Relaxed surfaces of Zr5GeSc2Se14 (P-1)

Miller indices refer to the conventional cell with roughly a = 8.8 Å, b = 8.8 Å, c = 8.8 Å, alpha = 70.6°, beta = 70.6°, gamma = 70.6°. A slab's termination, or an adsorbate's site, needn't be the most stable one. Unless it was free, the lattice is the bulk crystal's, which may come from another functional.

A (111) slab (4 Ge, 8 Sc, 56 Se and 20 Zr atoms), relaxed in r2SCAN:
88
Lattice="10.1383 0 0 -0.0297 17.5512 0 0 0 28.1252" pbc="T T F"
Ge 0.015 17.534 7.928
Se 5.847 0.852 9.248
Se 9.472 2.085 9.17
Se 2.893 3.313 9.226
Se 6.533 4.616 9.214
Se 0.007 5.833 9.192
Se 3.587 7.141 9.194
Se 7.241 8.359 9.187
Se 0.757 9.661 9.206
Se 4.38 10.906 9.206
Se 7.948 12.149 9.233
Se 1.421 13.426 9.225
Se 5.112 14.643 9.242
Se 8.685 15.919 9.178
Se 2.145 17.16 9.208
Zr 2.222 5.468 10.692
Sc 5.737 6.721 10.738
Sc 9.439 7.99 10.688
Zr 2.944 9.287 10.7
Zr 6.579 10.297 10.718
Zr 3.558 13.02 10.677
Zr 7.961 0.495 10.82
Zr 5.091 2.977 10.766
Zr 8.646 4.365 10.77
Zr -0.003 11.692 10.783
Zr 7.205 14.107 10.841
Sc 0.681 15.45 10.84
Sc 4.436 16.722 10.796
Zr 1.536 1.665 10.892
Se 0.007 0.036 12.314
Se 3.661 1.264 12.329
Se 7.278 2.553 12.313
Se 0.703 3.811 12.327
Se 4.327 5.031 12.291
Se 7.997 6.304 12.34
Se 1.466 7.529 12.326
Se 5.063 8.822 12.296
Se 8.697 10.032 12.301
Se 2.199 11.316 12.301
Se 9.386 13.795 12.326
Se 2.925 15.057 12.34
Se 6.555 16.299 12.346
Se 5.752 12.564 12.378
Ge 0.117 6.02 14.029
Ge 4.957 14.537 14.096
Se 9.46 7.992 15.747
Se 7.964 0.452 15.812
Se 1.443 1.742 15.796
Se 5.097 2.97 15.811
Se 8.657 4.257 15.779
Se 2.149 5.499 15.785
Se 5.826 6.761 15.799
Se 2.875 9.24 15.825
Se 6.516 10.524 15.825
Se 0.011 11.735 15.829
Se 3.608 13.028 15.8
Se 7.216 14.252 15.785
Se 0.747 15.526 15.834
Se 4.372 16.745 15.799
Zr 3.568 1.34 17.233
Zr 7.281 2.51 17.306
Sc 0.639 3.835 17.329
Sc 4.393 5.107 17.285
Zr 8.008 6.45 17.285
Zr 5.077 8.865 17.343
Zr 0.013 0.028 17.36
Zr 1.516 7.537 17.448
Zr 8.633 10.259 17.408
Zr 2.131 11.27 17.425
Sc 5.773 12.567 17.437
Sc 9.476 13.835 17.387
Zr 2.852 15.089 17.434
Zr 6.566 16.192 17.355
Se 9.396 2.153 18.877
Se 2.93 3.397 18.918
Se 6.528 4.638 18.948
Se 10.101 5.914 18.884
Se 3.653 7.131 18.9
Se 7.264 8.407 18.892
Se 0.695 9.651 18.919
Se 4.317 10.895 18.919
Se 7.972 12.198 18.938
Se 1.487 13.415 18.931
Se 5.067 14.724 18.933
Se 8.68 15.941 18.911
Se 2.181 17.243 18.899
Se 5.771 0.921 18.955
Ge 5.059 3.023 20.197

A (10-1) slab (3 Ge, 6 Sc, 42 Se and 15 Zr atoms), relaxed in r2SCAN:
66
Lattice="8.7805 0 0 -2.8758 13.1133 0 0 0 30.9247" pbc="T T F"
Se 3.329 7.272 7.125
Se 6.387 5.137 8.253
Sc 1.401 8.175 8.489
Se -0.213 2.073 8.68
Se -1.132 8.869 8.781
Zr 3.95 5.7 9.055
Se -0.41 12.586 9.493
Zr 6.461 2.915 9.905
Se 1.234 6.009 9.86
Ge -1.415 6.672 10.105
Se 3.814 3.324 10.224
Se 2.201 9.753 10.364
Zr 0.204 0.306 10.519
Zr -0.393 10.455 10.837
Se 6.345 0.565 11.133
Se 4.706 7.017 11.121
Se 5.895 10.962 11.72
Se 7.204 4.204 11.954
Zr 2.071 7.563 11.965
Se -0.43 8.12 12.528
Sc 4.555 4.647 12.572
Se 0.973 1.425 12.678
Sc 7.154 1.873 13.333
Se 2.069 5.249 13.295
Se 0.532 11.662 13.294
Se 4.579 2.371 14.047
Se 3.006 8.871 14.048
Zr -2.014 12.116 13.978
Se 5.493 6.004 14.695
Zr 0.413 9.324 14.79
Se 4.197 12.695 14.785
Se -2.108 9.889 15.394
Ge 4.4 0 15.462
Se 8.033 3.224 15.531
Zr 2.962 6.557 15.462
Se 1.728 0.419 16.14
Zr 5.512 3.789 16.135
Se 0.431 7.109 16.23
Zr 7.939 0.998 16.946
Se 2.919 4.243 16.877
Se 1.346 10.743 16.878
Se 5.393 1.452 17.631
Se 3.856 7.865 17.63
Sc -1.23 11.24 17.592
Se 4.952 11.689 18.247
Se 6.355 4.994 18.396
Sc 1.37 8.467 18.353
Zr 3.853 5.551 18.959
Se -1.279 8.91 18.971
Se 0.03 2.152 19.205
Se 1.219 6.097 19.804
Se -0.42 12.549 19.792
Zr 6.318 2.659 20.088
Zr 5.721 12.808 20.406
Se 3.723 3.36 20.561
Se 2.111 9.79 20.701
Ge 7.34 6.442 20.82
Zr -0.536 10.199 21.02
Se 4.691 7.105 21.065
Se 6.335 0.528 21.431
Zr 1.975 7.413 21.869
Se 7.057 4.245 22.144
Se 6.138 11.041 22.244
Sc 4.524 4.939 22.435
Se -0.462 7.977 22.672
Se 2.596 5.842 23.8

A (1-10) slab (3 Ge, 6 Sc, 42 Se and 15 Zr atoms), relaxed in r2SCAN:
66
Lattice="8.7953 0 0 2.9029 13.1103 0 0 0 30.884" pbc="T T F"
Se 5.468 7.41 7.101
Se 2.408 5.098 8.193
Zr 7.361 8.172 8.55
Se 8.998 2.032 8.658
Se 9.893 8.865 8.709
Sc 4.862 5.665 8.97
Se 9.176 12.607 9.547
Se 7.581 6.013 9.84
Zr 2.288 2.945 9.858
Ge 10.257 6.639 10.027
Se 4.926 3.322 10.277
Se 6.563 9.762 10.351
Zr 8.566 0.271 10.512
Zr 9.217 10.469 10.905
Se 2.435 0.589 11.123
Se 4.113 6.95 11.115
Se 2.916 10.931 11.646
Se 1.574 4.233 11.945
Sc 6.673 7.553 11.953
Zr 4.292 4.684 12.532
Se 9.237 8.116 12.504
Se 7.843 1.433 12.669
Se 6.743 5.205 13.278
Se 8.29 11.646 13.26
Zr 1.626 1.849 13.366
Sc 10.862 12.099 13.948
Se 4.216 2.351 13.999
Se 5.822 8.858 14.066
Se 3.314 5.995 14.67
Zr 8.402 9.303 14.657
Se 4.645 12.707 14.749
Zr 5.858 6.544 15.442
Se 10.928 9.865 15.406
Ge 7.309 13.1 15.442
Se 0.788 3.223 15.478
Se 7.071 0.382 16.135
Zr 3.314 3.786 16.227
Se 8.402 7.094 16.214
Se 5.894 4.231 16.818
Sc 0.854 0.99 16.936
Se 7.5 10.738 16.885
Zr 10.091 11.24 17.518
Se 3.426 1.443 17.624
Se 4.974 7.884 17.606
Se 3.873 11.656 18.215
Se 2.479 4.973 18.38
Zr 7.424 8.405 18.352
Sc 5.043 5.536 18.931
Se 10.142 8.856 18.939
Se 8.8 2.157 19.238
Se 7.603 6.139 19.769
Se 9.281 12.5 19.761
Zr 2.499 2.62 19.979
Zr 3.15 12.818 20.372
Se 5.153 3.327 20.533
Se 6.79 9.767 20.607
Ge 1.459 6.45 20.857
Se 4.135 7.076 21.044
Zr 9.429 10.143 21.026
Se 2.54 0.482 21.337
Sc 6.854 7.424 21.914
Se 1.824 4.224 22.175
Se 2.718 11.057 22.226
Zr 4.355 4.917 22.334
Se 9.308 7.991 22.691
Se 6.248 5.679 23.783

A (01-1) slab (3 Ge, 6 Sc, 42 Se and 15 Zr atoms), relaxed in r2SCAN:
66
Lattice="8.8024 0 0 2.8947 13.0852 0 0 0 30.8923" pbc="T T F"
Se 5.518 7.281 7.081
Se 2.444 5.147 8.177
Zr 7.392 8.15 8.548
Se 9.895 8.813 8.648
Se 8.989 2.101 8.666
Zr 4.815 5.654 9.043
Se 9.185 12.558 9.494
Sc 2.326 2.88 9.804
Se 7.586 6 9.869
Ge 10.267 6.682 10.017
Se 5.005 3.373 10.284
Se 6.529 9.713 10.336
Zr 8.499 0.325 10.436
Sc 9.201 10.443 10.898
Se 2.4 0.568 11.118
Se 4.062 6.987 11.094
Se 2.895 10.963 11.68
Se 1.6 4.208 11.946
Zr 6.766 7.602 12.029
Se 9.228 8.097 12.523
Zr 4.176 4.632 12.597
Se 7.829 1.451 12.68
Zr 1.613 1.858 13.254
Se 6.723 5.228 13.263
Se 8.295 11.656 13.29
Zr 10.827 12.034 13.927
Se 4.226 2.362 13.975
Se 5.792 8.868 14.056
Se 3.319 6.027 14.667
Sc 8.404 9.347 14.741
Se 4.627 12.697 14.765
Ge 4.402 0.01 15.446
Zr 5.85 6.553 15.446
Se 10.937 9.889 15.416
Se 0.763 3.217 15.476
Se 7.072 0.409 16.127
Sc 3.296 3.759 16.152
Se 8.38 7.079 16.225
Se 5.908 4.239 16.836
Se 7.474 10.745 16.917
Zr 0.872 1.072 16.965
Se 3.404 1.45 17.602
Se 4.977 7.878 17.629
Zr 10.087 11.248 17.638
Se 3.871 11.655 18.212
Zr 7.523 8.474 18.296
Se 2.472 5.009 18.369
Zr 4.933 5.505 18.863
Se 10.099 8.898 18.946
Se 8.805 2.143 19.212
Se 7.638 6.119 19.798
Se 9.299 12.538 19.775
Sc 2.498 2.663 19.994
Zr 3.2 12.781 20.457
Se 5.17 3.393 20.556
Se 6.695 9.733 20.608
Ge 1.432 6.424 20.875
Se 4.114 7.106 21.023
Sc 9.373 10.226 21.089
Se 2.514 0.549 21.398
Zr 6.885 7.452 21.849
Se 1.804 4.293 22.244
Se 2.71 11.005 22.226
Zr 4.308 4.957 22.344
Se 9.255 7.959 22.716
Se 6.181 5.825 23.811

A (310) slab (4 Ge, 8 Sc, 56 Se and 20 Zr atoms), relaxed in r2SCAN with the first 44 atoms held:
88
Lattice="8.7953 0 0 2.9386 24.1036 0 0 0 23.4293" pbc="T T F"
Se 2.969 0.628 10.276
Se 4.705 4.142 10.27
Ge 7.362 4.944 10.338
Sc 3.786 6.729 10.299
Se 6.373 7.541 10.259
Se 8.039 10.985 10.323
Zr 7.278 13.515 10.289
Se 9.726 14.45 10.254
Zr 8.831 16.996 10.338
Se 2.579 17.927 10.306
Se 4.235 21.319 10.324
Zr 3.375 23.88 10.265
Se 8.35 2.348 10.416
Sc 2.142 3.159 10.376
Se 1.223 5.746 10.405
Se 2.96 9.26 10.399
Zr 5.492 10.112 10.41
Se 4.632 12.673 10.351
Se 6.287 16.065 10.369
Se 7.936 19.542 10.421
Zr 10.384 20.477 10.386
Se 9.623 23.007 10.352
Zr 1.42 5.712 13.043
Se 3.868 6.647 13.008
Zr 6.312 16.077 13.019
Se 8.844 16.929 13.03
Se 10.581 20.443 13.024
Se 3.454 23.841 13.013
Se 2.181 3.183 13.078
Se 7.569 4.87 13.105
Se 9.225 8.263 13.123
Zr 2.973 9.193 13.092
Se 5.517 10.124 13.06
Zr 4.526 12.675 13.14
Se 7.172 13.516 13.078
Se 3.765 15.204 13.106
Sc 8.018 19.46 13.131
Ge 4.442 21.245 13.092
Sc 9.662 23.03 13.053
Se 5.897 1.457 13.153
Zr 8.429 2.31 13.164
Se 2.078 11.74 13.175
Se 5.431 18.649 13.17
Se 7.099 22.047 13.159
Se 8.484 8.582 6.742
Se 5.247 1.731 6.893
Se 6.474 22.385 6.873
Se 1.637 12.07 7.078
Se 3.268 15.393 7.11
Se 4.905 18.88 7.068
Se 3.845 6.647 7.46
Ge 3.863 12.95 7.621
Se 8.841 17.099 7.633
Se 10.495 20.465 7.637
Se 3.331 23.897 7.635
Zr 3.009 0.698 7.698
Se 2.066 3.24 7.691
Zr 4.621 4.094 7.724
Se 7.182 5.01 7.681
Zr 6.36 7.558 7.68
Se 5.405 10.129 7.738
Sc 7.997 10.928 7.712
Se 7.134 13.504 7.655
Sc 9.625 14.53 7.654
Zr 4.305 21.297 7.709
Zr 2.599 17.94 7.768
Zr 5.856 1.388 15.731
Zr 7.499 4.893 15.721
Zr 9.205 8.249 15.662
Sc 3.807 15.261 15.717
Se 6.399 16.06 15.691
Zr 5.444 18.631 15.749
Se 4.622 21.179 15.749
Zr 7.183 22.095 15.705
Se 9.738 22.95 15.738
Se 8.473 2.293 15.794
Se 1.309 5.724 15.793
Se 2.963 9.09 15.797
Sc 2.179 11.659 15.775
Se 4.67 12.685 15.775
Ge 7.941 13.239 15.808
Se 7.959 19.542 15.97
Se 8.536 10.797 16.319
Se 6.899 7.309 16.361
Se 10.167 14.119 16.351
Se 3.618 0.354 16.536
Se 5.33 3.804 16.556
Se 3.32 17.607 16.687

A (2-11) slab (4 Ge, 8 Sc, 56 Se and 20 Zr atoms), relaxed in r2SCAN:
88
Lattice="13.4279 0 0 3.8533 13.8303 0 0 0 27.5899" pbc="T T F"
Se 4.901 0.709 7.433
Se 1.726 3.047 7.445
Se 8.699 7.116 7.396
Se 15.415 10.704 7.385
Se 11.444 4.357 7.515
Se 5.013 8.32 7.474
Se 11.916 12.265 7.497
Ge 10.825 10.584 8.942
Zr 3.468 2.024 9.046
Zr 13.372 4.063 9.02
Sc 6.795 0.213 9.082
Sc 10.288 6.056 9.149
Zr 7.001 7.982 9.064
Zr 3.794 9.882 9.098
Zr 14.044 11.906 9.162
Se 9.125 0.202 10.496
Se 6.101 10.111 10.472
Se 5.727 2.257 10.583
Se 12.648 6.115 10.555
Se 12.814 10.142 10.593
Se 16.252 12.027 10.631
Se 9.612 12.169 10.593
Se 2.373 0.34 10.671
Se 12.532 2.292 10.737
Se 2.572 4.184 10.66
Se 6.043 6.219 10.737
Se 9.312 8.13 10.718
Se 2.735 8.201 10.726
Se 9.27 4.289 10.821
Ge 4.707 4.128 12.145
Sc 4.613 0.337 12.207
Zr 1.385 2.402 12.192
Sc 5.063 8.313 12.214
Zr 11.849 12.359 12.23
Zr 11.532 4.367 12.264
Zr 8.335 6.354 12.266
Zr 15.245 10.184 12.297
Se 6.868 0.334 13.695
Se 3.615 2.3 13.748
Se 10.703 10.383 13.701
Se 14.067 12.171 13.685
Se 0.29 0.469 13.842
Se 13.779 4.265 13.766
Se 3.852 6.397 13.782
Se 7.186 8.236 13.834
Se 14 8.363 13.756
Se 3.906 10.202 13.807
Se 7.407 12.334 13.824
Se 10.465 2.434 13.894
Se 7.118 4.428 13.905
Se 10.483 6.216 13.889
Zr 5.941 6.415 15.293
Zr 12.851 10.245 15.324
Zr 9.653 12.232 15.326
Zr 2.52 0.367 15.398
Sc 12.719 2.431 15.383
Zr 9.337 4.24 15.36
Sc 2.695 8.286 15.375
Ge 16.479 12.471 15.445
Se 11.916 12.31 16.769
Se 4.8 0.477 16.853
Se 1.531 2.429 16.919
Se 5.023 8.398 16.864
Se 11.874 8.469 16.872
Se 15.143 10.38 16.853
Se 5.185 12.415 16.929
Se 11.605 0.511 17.007
Se 11.574 4.43 16.997
Se 4.933 4.572 16.959
Se 8.371 6.457 16.997
Se 8.537 10.484 17.035
Se 8.207 2.567 17.094
Se 15.084 6.488 17.118
Zr 7.142 4.693 18.428
Sc 10.897 10.543 18.441
Zr 0.437 0.744 18.544
Sc 10.537 2.556 18.508
Zr 3.964 6.717 18.492
Zr 14.185 8.617 18.525
Ge 10.361 6.015 18.648
Zr 7.814 12.536 18.57
Se 9.27 4.334 20.093
Se 2.745 8.279 20.116
Se 9.742 12.242 20.075
Se 6.031 13.552 20.145
Se 12.431 2.06 20.157
Se 5.771 5.895 20.205
Se 12.487 9.483 20.194
